Relaxed crystal structures

BaPb2F6 (P-3m1), relaxed in r2SCAN+rVV10:
{"group": "P-3m1", "cell": {"a": 4.243, "c": 10.321}, "sites": [["Ba", "1a", 0, 0, 0], ["Pb", "2d", "1/3", "2/3", 0.3388], ["F", "2c", 0, 0, 0.2608], ["F", "2d", "1/3", "2/3", 0.0913], ["F", "2d", "1/3", "2/3", 0.5824]]}

BaB3N3F2 (P321), relaxed in r2SCAN+rVV10:
{"group": "P321", "cell": {"a": 4.317, "c": 7.191}, "sites": [["Ba", "1a", 0, 0, 0], ["F", "2d", "1/3", "2/3", 0.1135], ["B", "3f", 0.3342, 0, 0.5], ["N", "3f", 0.6677, 0, 0.5]]}

BaB3N3F2 (P-1), relaxed in r2SCAN+rVV10:
{"group": "P-1", "cell": {"a": 4.327, "b": 4.327, "c": 13.933, "alpha": 93.04, "beta": 83.96, "gamma": 120}, "sites": [["Ba", "2i", 0.29, 0.6669, 0.1279], ["F", "2i", 0.6462, 0.3334, 0.0603], ["F", "2i", 0.9375, 0.0003, 0.1846], ["B", "2i", 0.8738, -0.0006, 0.3797], ["B", "2i", 0.2059, 0.6661, 0.3835], ["B", "2i", 0.5397, 0.3327, 0.3822], ["N", "2i", 0.2069, -0.0008, 0.3817], ["N", "2i", 0.8732, 0.3333, 0.382], ["N", "2i", 0.5392, 0.6657, 0.3819]]}

BaPb2F6 (P-62m), relaxed in r2SCAN+rVV10:
{"group": "P-62m", "cell": {"a": 6.55, "c": 3.901}, "sites": [["Ba", "1b", 0, 0, 0.5], ["Pb", "2c", "1/3", "2/3", 0], ["F", "3f", 0.2653, 0, 0], ["F", "3g", 0.5798, 0, 0.5]]}

BaPb2F6 (Immm), relaxed in r2SCAN+rVV10:
{"group": "Immm", "cell": {"a": 4.244, "b": 12.663, "c": 5.985}, "sites": [["Ba", "2a", 0, 0, 0], ["Pb", "4g", 0, 0.3316, 0], ["F", "4j", 0.5, 0, 0.2602], ["F", "8l", 0, 0.1717, 0.256]]}

BaB3N3F2 (P-3), relaxed in r2SCAN+rVV10:
{"group": "P-3", "cell": {"a": 4.326, "c": 13.978}, "sites": [["Ba", "2d", "1/3", "2/3", 0.1268], ["F", "2d", "1/3", "2/3", 0.9403], ["F", "2c", 0, 0, 0.1831], ["B", "6g", 0.333, 0.0002, 0.3829], ["N", "6g", 0.6659, -0.0003, 0.3829]]}

BaB2N2F2 (P-3), relaxed in r2SCAN+rVV10:
{"group": "P-3", "cell": {"a": 4.327, "c": 17.562}, "sites": [["Ba", "1a", 0, 0, 0], ["Ba", "2d", "1/3", "2/3", 0.2031], ["F", "2d", "1/3", "2/3", 0.0528], ["F", "2c", 0, 0, 0.1508], ["F", "2d", "1/3", "2/3", 0.7522], ["B", "6g", 0.3337, 0.0006, 0.4068], ["N", "6g", 0.6664, -0.0007, 0.4067]]}

BaB3N3F2 (P-3), relaxed in r2SCAN:
{"group": "P-3", "cell": {"a": 4.327, "c": 14.605}, "sites": [["Ba", "2d", "1/3", "2/3", 0.1225], ["F", "2d", "1/3", "2/3", 0.9426], ["F", "2c", 0, 0, 0.1786], ["B", "6g", 0.3331, 0.0002, 0.3823], ["N", "6g", 0.6662, -0.0002, 0.3823]]}
